Relaxed structures: amorphous Zr50Hf38La12 oxide

A learned potential made each cell by melting and quenching, and DFT then relaxed it at 0 K.

A cell of the glass, with its volume free (Hf13La4O66Zr17), relaxed in r2SCAN+rVV10:
100
Lattice="10.9667 0 0 0 10.9667 0 0 0 10.9667" pbc="T T T"
Hf 10.126 7.633 0.386
Zr 2.059 5.686 0.451
O 8.842 4.267 0.679
Hf 1.618 1.903 0.845
O 6.097 3.917 0.816
Hf 7.612 2.512 0.883
O 2.471 7.865 0.949
O 1.798 10.774 0.851
O 8.665 0.645 1.067
Zr 4.426 8.631 1.127
Zr 7.041 5.768 1.185
O 5.547 7.04 1.216
O 0.292 6.094 1.301
O 3.52 4.932 1.476
O 6.112 9.91 1.467
O 10.924 2.277 1.867
Zr 4.429 3.25 1.905
O 8.723 6.923 1.907
O 10.53 8.837 2.084
Zr 1.54 9.328 2.371
O 6.13 1.831 2.471
O 2.728 2.267 2.478
La 9.976 4.527 2.73
O 3.637 9.508 2.75
Zr 9.863 0.784 2.755
O 8.555 2.495 2.823
O 7.412 4.847 2.96
O 0.81 0.071 3.195
Zr 6.165 10.848 3.281
O 8.22 10.352 3.548
Zr 9.242 8.069 3.56
O 5.052 3.777 3.81
Zr 7.071 3.239 4.101
O 10.449 6.537 4.334
O 1.777 8.558 4.267
O 5.694 9.028 4.279
O 4.342 0.463 4.374
O 3.006 5.463 4.433
O 0.584 3.784 4.628
O 10.007 1.441 4.74
La 1.835 1.624 4.688
O 7.84 7.232 4.82
O 10.092 9.511 4.81
Zr 3.644 9.464 4.905
O 6.923 1.003 5.007
O 8.7 4.213 5.119
Hf 1.247 5.67 5.282
Hf 8.742 0.009 5.645
Zr 4.335 4.528 5.617
Hf 6.338 8.073 5.915
O 2.168 10.456 5.928
Hf 5.132 1.289 6.11
O 3.582 2.587 6.124
O 6.192 3.166 6.054
Zr 0.634 9.08 6.053
Zr 10.179 3.168 6.169
O 5.597 5.983 6.34
Zr 8.981 6.116 6.253
O 1.548 7.287 6.487
O 4.166 8.078 6.45
O 7.629 9.572 6.488
O 5.017 10.284 6.577
O 10.736 5.065 6.709
O 10.06 7.71 6.779
O 2.659 4.984 6.9
O 0.709 2.03 6.954
O 8.724 1.781 7.055
O 10.37 10.517 7.21
O 7.524 7.206 7.474
O 8.148 4.733 7.799
Hf 2.922 6.81 7.871
Zr 6.993 2.929 8.047
O 5.585 1.474 8.142
Zr 4.409 9.392 8.28
Hf 10.194 1.185 8.532
O 5.453 4.167 8.504
Hf 6.232 5.965 8.466
O 2.415 8.672 8.55
La 9.019 8.789 8.468
O 3.243 0.21 8.605
La 1.973 3.318 8.581
O 10.438 3.279 8.743
O 4.762 7.297 8.831
O 6.076 9.973 9.348
O 8.829 0.05 9.39
O 2.336 5.746 9.431
O 0.881 1.045 9.743
Hf 9.194 4.64 9.663
O 10.026 6.436 9.725
O 8.028 2.817 9.762
Hf 4.714 0.833 9.917
Hf 1.797 10.124 9.913
O 7.375 5.821 10.101
O 0.145 9.002 10.178
O 3.885 9.871 10.531
O 8.4 8.585 10.808
O 6.379 1.208 10.879
O 3.622 2.13 10.939
O 1.422 3.726 10.905
Zr 7.501 10.376 10.864

A cell of the glass, with its volume free (Hf13La4O66Zr17), relaxed in r2SCAN+rVV10:
100
Lattice="11.0446 0 0 0 11.0446 0 0 0 11.0446" pbc="T T T"
O 2.138 3.059 0.049
Zr 2.894 1.133 0.254
Hf 8.929 0.781 0.483
Zr 7.068 8.316 0.535
Hf 0.956 8.729 0.665
O 4.762 0.127 0.786
O 10.247 10.203 0.828
O 10.601 1.96 0.982
O 7.689 2.492 1.046
Hf 1.989 4.947 0.975
O 6.203 6.431 1.002
O 1.983 10.489 0.951
Hf 7.088 4.581 1.216
O 8.936 5.373 1.286
O 1.887 7.016 1.28
O 2.26 1.636 2.236
O 8.38 8.527 2.273
O 5.85 8.733 2.337
O 0.42 4.398 2.364
O 8.553 0.458 2.464
O 3.362 4.527 2.472
O 5.196 1.811 2.687
La 3.991 7.1 2.691
O 0.659 8.975 2.735
Hf 4.982 10.613 2.701
Zr 0.319 2.43 2.81
O 3.392 9.349 2.844
Hf 9.784 9.92 2.796
Zr 7.168 1.947 3.051
O 6.695 4.04 3.067
Hf 1.874 10.718 3.056
O 0.014 0.454 3.414
Zr 9.711 5.159 3.436
O 9.484 2.846 3.547
Zr 3.665 2.852 3.633
O 8.04 6.295 3.886
Zr 7.116 8.009 3.928
O 6.594 10.931 3.914
O 3.552 0.549 4.013
O 10.928 6.504 4.001
O 1.748 2.784 4.497
O 5.489 6.824 4.596
O 10.069 9.184 4.718
O 2.801 7.345 4.8
Hf 0.875 7.981 4.797
O 7.166 2.317 5.07
O 1.553 10.068 5.099
O 4.966 9.439 5.33
O 4.488 3.325 5.415
O 9.273 4.461 5.363
Zr 9.084 2.331 5.59
La 6.737 4.905 5.551
O 7.49 8.751 5.737
Hf 3.434 10.711 5.828
O 8.644 0.302 6.04
Zr 6.695 10.674 5.987
O 10.914 1.468 6.078
Hf 10.458 10.474 6.213
Zr 4.231 7.659 6.301
O 5.087 0.77 6.458
Zr 1.388 2.824 6.537
O 0.678 4.731 6.458
O 0.668 7.933 6.757
O 8.389 6.266 7.034
O 2.535 0.995 7.062
O 8.549 3.171 7.331
O 3.303 9.342 7.345
Zr 4.687 2.553 7.369
Hf 9.817 4.876 7.353
O 5.918 7.109 7.358
O 9.363 9.15 7.64
Hf 7.67 8.003 7.742
O 2.954 3.441 7.806
O 6.004 3.994 7.767
O 3.533 6.527 7.773
O 0.399 10.402 7.935
O 6.58 9.877 8.009
O 0.153 3.268 8.286
La 1.856 5.394 8.587
O 10.648 6.346 8.605
Zr 10.975 8.402 8.561
Zr 2.246 10.584 8.653
O 6.173 1.541 8.899
Zr 7.514 3.043 9.144
O 8.899 4.621 9.346
O 3.86 0.414 9.529
La 5.239 6.136 9.53
O 1.641 8.896 9.722
O 9.181 1.845 9.813
Zr 5.778 10.664 9.77
O 1.337 0.982 9.901
O 7.938 7.351 9.852
Zr 0.183 2.656 10.172
O 6.372 4.203 10.423
O 5.505 8.669 10.361
O 3.257 5.525 10.531
Hf 9.686 6.005 10.497
O 0.32 4.819 10.705
O 10.519 7.841 10.674
O 7.444 10.423 10.986

A cell of the glass, with its volume free (Hf13La4O66Zr17), relaxed in r2SCAN+rVV10:
100
Lattice="10.9585 0 0 0 10.9585 0 0 0 10.9585" pbc="T T T"
O 1.025 6.56 0.007
Hf 4.961 6.534 0.261
O 10.342 0.41 0.35
Zr 1.634 4.63 0.429
O 7.592 1.666 0.584
Zr 5.374 9.702 0.628
Zr 6.767 3.652 0.693
O 10.711 3.83 0.688
O 8.463 4.803 0.716
O 3.824 0.186 0.938
La 1.515 0.044 1.141
Hf 10.74 7.796 1.141
Hf 8.571 10.934 1.188
O 3.307 5.61 1.362
O 4.345 8.16 1.375
O 4.912 2.82 1.478
O 1.308 8.782 1.8
O 5.829 5.239 1.933
O 9.383 9.095 1.876
O 6.806 10.006 1.914
O 1.988 3.427 2.091
O 10.451 6.192 2.301
Zr 9.574 4.4 2.413
Hf 3.861 4.074 2.616
O 7.6 3.431 2.847
O 8.837 0.829 3.033
La 2.819 7.59 3.105
O 10.544 2.85 3.324
O 1.428 0.331 3.482
La 7.994 8.729 3.711
Zr 6.645 5.107 3.917
O 2.253 5.322 3.935
O 4.056 9.331 3.97
O 3.229 2.506 4.096
O 6.184 7.123 4.118
Zr 10.55 0.775 4.155
Hf 7.336 1.752 4.322
Zr 1.37 3.414 4.252
O 4.729 4.632 4.368
O 8.618 5.531 4.351
O 5.379 1.46 4.51
Zr 3.455 0.121 4.74
O 7.296 10.696 4.808
O 1.072 7.751 4.912
O 9.953 9.9 5.056
O 6.751 3.502 5.394
O 0.091 4.708 5.359
O 0.616 1.898 5.504
Zr 5.318 8.283 5.623
O 8.952 1.459 5.683
Zr 4.57 3.028 5.692
Hf 1.656 6.022 5.81
O 3.498 7.239 5.951
O 2.041 10.192 6.017
O 7.494 8.519 6.084
O 4.925 10.188 6.085
O 2.489 3.951 6.161
Zr 9.318 5.396 6.31
Hf 0.355 8.985 6.34
O 3.614 1.289 6.511
Hf 8.328 10.423 6.53
O 10.646 6.799 6.899
Zr 10.386 2.081 7.155
O 7.525 5.54 7.367
O 0.121 10.945 7.408
O 4.538 4.057 7.642
O 5.41 7.777 7.607
O 6.293 1.98 7.711
O 9.745 3.905 7.665
O 9.487 9.125 7.72
Hf 5.041 0.256 7.815
O 2.097 5.955 7.846
Hf 2.091 0.287 7.92
O 6.929 10.434 7.961
O 1.211 2.274 8.107
Zr 3.443 7.757 8.079
O 1.363 8.422 8.068
Zr 2.489 3.844 8.253
O 9.112 0.986 8.37
Zr 6.415 4.092 8.357
O 3.603 9.825 8.38
La 7.54 7.848 8.619
O 3.54 1.471 8.876
Hf 0.409 6.833 9.02
O 0.721 4.636 9.378
O 9.444 6.215 9.36
Zr 10.277 10.351 9.376
Zr 7.368 1.187 9.471
O 8.055 3.258 9.515
O 1.306 10.785 9.718
O 3.672 6.781 9.77
Hf 9.653 4.356 9.943
O 5.54 0.207 9.996
O 5.797 2.753 10.027
O 6.149 5.219 10.11
O 10.497 8.459 10.17
O 8.239 10.304 10.221
O 2.956 3.497 10.336
O 6.154 8.092 10.546
Hf 4.222 1.808 10.715

A cell of the glass, with its volume free (Hf13La4O66Zr17), relaxed in r2SCAN+rVV10:
100
Lattice="10.8863 0 0 0 10.8863 0 0 0 10.8863" pbc="T T T"
Zr 5.857 0.695 0.134
Zr 3.468 9.282 0.12
O 7.872 1.389 0.178
Hf 2.425 5.605 0.309
O 5.695 2.804 0.446
Hf 7.779 3.532 0.437
O 1.716 3.678 0.525
O 3.67 7.258 0.518
O 9.57 4.577 0.583
O 5.465 9.457 0.767
O 1.929 10.869 0.767
O 4.26 4.831 0.878
O 10.191 1.271 1.2
Hf 5.524 6.545 1.218
O 10.47 8.065 1.184
O 7.433 7.296 1.465
O 8.345 9.707 1.628
O 3.39 1.82 1.758
O 6.508 4.772 1.929
O 1.565 6.153 2.09
O 6.397 0.774 2.24
Hf 8.427 0.762 2.19
La 10.855 3.357 2.202
O 2.758 9.003 2.189
Zr 4.69 3.261 2.28
O 8.368 2.968 2.399
Hf 0.944 8.083 2.617
Hf 2.305 0.273 2.735
Zr 8.635 8.012 2.87
O 5.053 7.204 3.098
O 0.678 9.994 3.419
O 1.096 1.627 3.606
O 3.554 3.927 3.841
Hf 7.36 4.208 3.75
O 5.847 2.851 3.939
O 3.917 10.604 3.878
O 8.147 6.113 3.989
O 10.425 7.591 4.038
Zr 3.87 8.546 3.972
O 8.907 0.727 4.117
O 10.566 4.555 4.179
O 7.363 8.726 4.151
La 1.836 5.315 4.396
O 2.098 7.714 4.478
La 6.153 0.136 4.724
Zr 10.781 0.429 4.898
O 5.9 5.235 4.984
Hf 6.579 7.126 5.262
O 8.288 3.729 5.475
O 5.124 8.604 5.528
Hf 4.671 3.73 5.699
Zr 9.464 5.404 5.707
O 9.806 9.671 5.793
Hf 0.461 8.27 5.938
O 1.454 10.053 6.116
O 0.035 1.888 6.281
O 5.639 1.904 6.3
O 3.166 5.118 6.337
O 0.413 6.148 6.335
O 8.267 6.935 6.434
O 3.119 2.504 6.597
O 7.086 10.168 6.755
O 2.176 7.737 7.203
O 4.306 10.411 7.16
O 5.921 7.044 7.296
La 7.721 2.646 7.538
Zr 1.343 2.345 7.622
O 5.524 4.194 7.594
Zr 8.893 9.761 7.631
O 8.937 4.859 7.805
Hf 2.114 5.844 7.829
Zr 4.347 1.387 7.899
O 10.595 8.482 7.903
Zr 5.726 9.005 7.868
Zr 2.49 9.601 7.92
O 9.134 0.788 8.116
O 0.817 4.231 8.195
O 2.273 0.682 8.385
Zr 7.47 6.33 8.475
O 7.691 8.38 8.62
O 5.921 2.003 9.033
O 4.085 8.81 9.068
O 3.37 2.789 9.247
O 3.434 5.431 9.295
Zr 5 4.029 9.533
Hf 10.145 4.824 9.517
O 0.559 1.881 9.626
O 9.036 3.003 9.632
O 6.563 10.296 9.56
O 9.228 6.656 9.673
O 0.922 6.231 9.845
O 1.665 9.024 9.815
O 6.962 4.713 9.852
Zr 10.73 8.149 9.984
O 9.426 9.801 9.961
Hf 9.694 1.039 10.092
O 4.011 0.425 10.241
O 6.232 7.16 10.183
Zr 2.34 1.731 10.677
Zr 7.363 8.794 10.759

A cell of the glass, with its volume free (Hf13La4O66Zr17), relaxed in r2SCAN+rVV10:
100
Lattice="10.7934 0 0 0 10.7934 0 0 0 10.7934" pbc="T T T"
Zr 8.503 7.277 0.011
O 10.507 6.434 0.118
O 6.549 7.832 0.125
O 10.009 8.862 0.059
Zr 1.451 7.98 0.311
O 3.505 8.09 0.567
O 7.895 2.651 0.705
Hf 6.622 4.315 0.885
O 2.021 1.807 1.005
O 0.394 4.127 0.964
O 5.199 5.805 0.996
O 8.271 5.503 1.126
Hf 4.309 1.036 1.232
O 8.251 0.053 1.291
O 4.84 3.099 1.363
La 3.041 5.069 1.744
Zr 5.197 7.941 1.666
O 1.112 9.396 1.885
Zr 9.885 9.701 1.994
O 4.694 9.962 2.047
Zr 10.289 5.639 2.139
O 9.113 7.705 2.095
O 1.211 6.795 2.233
Zr 0.619 2.541 2.361
O 6.121 1.19 2.483
Hf 8.167 1.788 2.541
O 10.151 0.953 2.602
O 6.988 3.635 2.953
O 6.71 8.653 3.004
O 3.658 1.422 3.18
O 4.115 6.928 3.197
O 9.433 3.267 3.382
O 1.084 4.362 3.36
Hf 5.233 2.779 3.635
O 3.976 4.304 3.664
La 2.172 8.35 3.828
Hf 5.881 10.342 3.766
O 9.319 5.927 3.994
O 9.603 9.342 3.959
Hf 8.235 7.72 4.054
O 1.329 1.895 4.17
O 7.734 0.83 4.349
O 6.775 6.207 4.292
Hf 8.008 4.444 4.657
O 4.073 9.752 4.664
Hf 4.864 5.745 4.8
Zr 3.038 0.821 5.043
O 5.272 1.219 5.123
La 10.181 0.568 5.171
O 5.932 3.936 5.246
Zr 1.369 3.758 5.289
O 1.509 10.343 5.435
O 6.559 9.362 5.562
O 4.012 7.255 5.829
O 3.095 4.926 5.893
O 8.678 7.802 6.044
O 1.36 7.919 5.973
O 2.93 2.503 6.106
O 8.133 2.903 6.162
O 0.545 5.401 6.201
O 0.013 2.69 6.348
Zr 7.001 1.242 6.35
O 8.154 5.343 6.554
Zr 4.732 8.992 6.625
O 8.618 0.13 6.877
Hf 2.253 6.438 7.002
Zr 9.79 6.5 7.226
O 3.457 10.592 7.228
Hf 3.9 3.686 7.435
Hf 1.592 9.455 7.37
O 5.328 5.155 7.507
Zr 7.741 9.007 7.452
O 10.356 8.989 7.535
O 5.626 2.475 7.659
O 6.084 10.612 7.677
Zr 7.133 4.139 7.836
O 5.981 8.029 7.893
O 0.663 0.571 8.01
O 3.109 8.102 8.013
Zr 10.04 2.548 8.183
O 0.71 6.697 8.438
O 9.725 4.566 8.51
O 2.739 4.973 8.46
O 8.007 2.283 8.663
O 8.584 7.311 8.738
Zr 4.71 0.829 8.756
O 3.27 2.275 8.825
Hf 10.152 10.028 9.2
O 0.877 3.023 9.298
O 8.121 9.975 9.321
La 4.812 6.629 9.431
O 1.367 9.61 9.635
O 6.661 4.735 9.718
Zr 0.761 5.033 9.725
Zr 1.734 1.213 9.819
O 10.018 1.108 10.014
O 3.483 0.222 10.295
Hf 7.84 0.997 10.3
O 5.832 1.037 10.443
O 2.279 6.097 10.597

A cell of the glass, with its volume free (Hf13La4O66Zr17), relaxed in r2SCAN+rVV10:
100
Lattice="10.8888 0 0 0 10.8888 0 0 0 10.8888" pbc="T T T"
Zr 8.247 1.22 0.074
O 0.453 8.576 0.124
Zr 1.226 1.201 0.368
O 4.929 10.858 0.417
Hf 9.958 4.115 0.577
Hf 8.189 6.744 0.623
O 3.985 8.36 0.68
O 6.319 7.504 0.839
Hf 9.792 9.518 1
O 4.784 4.917 1.069
O 6.753 2.043 1.175
O 2.173 10.383 1.166
O 8.162 4.875 1.275
O 8.054 10.64 1.469
O 9.444 2.425 1.648
La 3.444 3.339 2.107
Zr 4.677 6.68 2.104
O 9.213 7.872 2.141
Zr 3.926 10.023 2.214
O 1.48 1.764 2.297
O 2.7 5.744 2.259
O 10.676 4.603 2.502
Zr 6.615 0.737 2.725
O 5.91 9.686 2.735
O 10.55 10.169 2.748
O 4.503 1.168 2.934
O 1.073 7.888 3.249
O 3.69 8.173 3.166
Zr 1.138 5.846 3.42
Hf 9.319 3.216 3.505
O 6.245 7.143 3.462
O 4.903 5.063 3.719
Zr 0.856 0.496 3.797
O 8.02 1.708 3.89
O 2.724 10.47 3.907
Hf 9.97 8.444 3.995
O 8.013 4.529 4.116
O 2.024 3.966 4.24
O 8.413 9.86 4.41
O 10.587 2.006 4.615
Zr 6.588 8.827 4.638
O 6.087 0.369 4.8
Zr 2.435 8.513 4.77
Hf 6.68 5.725 4.856
O 10.733 6.695 4.875
O 8.336 7.356 4.98
Zr 4.085 0.651 5.229
O 0.485 9.642 5.177
Hf 3.699 4.699 5.258
O 2.634 6.477 5.311
O 4.539 9.338 5.294
O 1.918 1.224 5.602
O 4.269 2.678 5.557
Zr 7.918 0.59 5.692
Hf 1.056 3.099 5.9
O 10.234 4.182 5.949
O 6.061 7.429 6.173
O 5.397 4.884 6.282
Zr 9.521 6.222 6.388
O 7.153 2.271 6.679
O 7.026 9.83 6.694
O 7.812 5.191 6.846
O 2.623 8.689 6.843
O 2.332 4.423 6.92
O 4.399 0.23 7.247
O 9.197 0.517 7.291
Hf 4.773 8.923 7.299
Zr 5.366 2.951 7.409
La 0.843 10.718 7.416
La 9.053 3.045 7.738
O 0.223 6.29 7.712
Hf 2.373 6.53 7.667
O 0.585 2.472 7.798
O 8.775 7.48 7.872
Zr 6.397 6.277 8.033
O 4.314 6.982 7.979
O 3.508 2.386 8.208
Hf 8.261 9.472 8.303
O 10.306 9.371 8.467
O 5.526 4.511 8.645
O 6.39 8.381 8.749
O 1.685 7.848 9.047
Zr 2.073 3.492 9.05
O 5.849 1.935 9.218
O 2.434 5.335 9.329
Hf 10.533 7.511 9.306
O 4.236 9.584 9.267
Hf 4.18 0.845 9.435
O 2.032 0.09 9.547
O 7.356 5.969 9.785
O 7.399 10.613 9.759
O 8.731 3.063 10.037
O 8.754 8.435 10.383
Zr 2.406 9.057 10.455
O 0.651 3.143 10.574
O 10.041 5.983 10.612
Zr 5.896 9.165 10.608
O 3.067 2.237 10.738
La 6.364 3.981 10.698
O 10.233 0.41 10.847
